Relaxed crystal structures

NiAuF4 (P2/m), relaxed in r2SCAN+U:
{"group": "P2/m", "cell": {"a": 5.34, "b": 3.138, "c": 4.798, "beta": 97.87}, "sites": [["Ni", "1a", 0, 0, 0], ["Au", "1h", 0.5, 0.5, 0.5], ["F", "2m", 0.2315, 0, 0.3774], ["F", "2n", 0.201, 0.5, 0.8929]]}

BaNiF5 (P4/mmm), relaxed in r2SCAN+U:
{"group": "P4/mmm", "cell": {"a": 5.213, "c": 3.953}, "sites": [["Ba", "1d", 0.5, 0.5, 0.5], ["Ni", "1a", 0, 0, 0], ["F", "1b", 0, 0, 0.5], ["F", "4j", 0.2455, 0.2455, 0]]}

Rb2NiF5 (P4/mmm), relaxed in HSE06:
{"group": "P4/mmm", "cell": {"a": 6.086, "c": 4.029}, "sites": [["Rb", "2e", 0, 0.5, 0.5], ["Ni", "1a", 0, 0, 0], ["F", "1b", 0, 0, 0.5], ["F", "4j", 0.2099, 0.2099, 0]]}
